Relaxed crystal structures

Sc2ZnGa (P4/mmm), relaxed in r2SCAN:
{"group": "P4/mmm", "cell": {"a": 3.334, "c": 6.66}, "sites": [["Sc", "2g", 0, 0, 0.2476], ["Zn", "1c", 0.5, 0.5, 0], ["Ga", "1d", 0.5, 0.5, 0.5]]}

Sc2InGa (P4/mmm), relaxed in r2SCAN:
{"group": "P4/mmm", "cell": {"a": 3.126, "c": 8.359}, "sites": [["Sc", "2g", 0, 0, 0.2702], ["In", "1c", 0.5, 0.5, 0], ["Ga", "1d", 0.5, 0.5, 0.5]]}

Sc2InGa (Pmmm), relaxed in r2SCAN:
{"group": "Pmmm", "cell": {"a": 3.174, "b": 6.307, "c": 4.087}, "sites": [["Sc", "2p", 0.5, 0.2364, 0.5], ["Ga", "1a", 0, 0, 0], ["In", "1e", 0, 0.5, 0]]}

Sc2GaAl (Cmcm), relaxed in r2SCAN:
{"group": "Cmcm", "cell": {"a": 8.369, "b": 6.931, "c": 5.336}, "sites": [["Sc", "8g", 0.31, 0.1533, 0.25], ["Al", "4a", 0, 0, 0], ["Ga", "4c", 0, 0.3249, 0.25]]}

Sc2GaAl (Cmcm), relaxed in r2SCAN:
{"group": "Cmcm", "cell": {"a": 8.467, "b": 6.936, "c": 5.297}, "sites": [["Sc", "8g", 0.3101, 0.1546, 0.25], ["Ga", "4a", 0, 0, 0], ["Al", "4c", 0, 0.3221, 0.25]]}

Sc2InGa (Cmcm), relaxed in r2SCAN:
{"group": "Cmcm", "cell": {"a": 8.515, "b": 7.018, "c": 5.673}, "sites": [["Sc", "8g", 0.3069, 0.1571, 0.25], ["In", "4a", 0, 0, 0], ["Ga", "4c", 0, 0.3434, 0.25]]}

Sc2ZnGa (Cmcm), relaxed in r2SCAN:
{"group": "Cmcm", "cell": {"a": 8.357, "b": 6.923, "c": 5.169}, "sites": [["Sc", "8g", 0.3114, 0.1531, 0.25], ["Zn", "4a", 0, 0, 0], ["Ga", "4c", 0, 0.318, 0.25]]}

Sc2ZnIn (Fm-3m), relaxed in r2SCAN:
{"group": "Fm-3m", "cell": {"a": 6.894}, "sites": [["Sc", "8c", 0.25, 0.25, 0.25], ["Zn", "4a", 0, 0, 0], ["In", "4b", 0.5, 0.5, 0.5]]}

Sc2ZnGa (I4/mmm), relaxed in r2SCAN:
{"group": "I4/mmm", "cell": {"a": 4.706, "c": 13.368}, "sites": [["Sc", "4c", 0, 0.5, 0], ["Sc", "4d", 0, 0.5, 0.25], ["Zn", "4e", 0, 0, 0.1228], ["Ga", "4e", 0, 0, 0.3728]]}
